Relaxed structures: YBiO4

In YBiO4, a fraction x of the Y atoms was replaced by Sc. Every composition used one cell of 12 atoms with 2 of these sites, and the atoms and the lattice relaxed.

YScBi2O8 (P2), relaxed in PBEsol:
{"group": "P2", "cell": {"a": 5.115, "b": 5.705, "c": 5.376, "beta": 93.87}, "sites": [["Bi", "1c", 0.5, 0.3114, 0], ["Bi", "1d", 0.5, 0.6827, 0.5], ["O", "2e", 0.2292, 0.0951, 0.8222], ["O", "2e", 0.2329, 0.9174, 0.3404], ["O", "2e", 0.2548, 0.4126, 0.2985], ["O", "2e", 0.283, 0.5876, 0.8014], ["Sc", "1b", 0, 0.1826, 0.5], ["Y", "1a", 0, 0.7979, 0]]}

YScBi2O8 (P2), relaxed in HSE06:
{"group": "P2", "cell": {"a": 5.043, "b": 5.804, "c": 5.394, "beta": 93.09}, "sites": [["Bi", "1c", 0.5, 0.3228, 0], ["Bi", "1d", 0.5, 0.6707, 0.5], ["O", "2e", 0.2296, 0.1114, 0.8292], ["O", "2e", 0.2329, 0.9011, 0.3497], ["O", "2e", 0.266, 0.4006, 0.3116], ["O", "2e", 0.2899, 0.5974, 0.8122], ["Sc", "1b", 0, 0.1702, 0.5], ["Y", "1a", 0, 0.8154, 0]]}
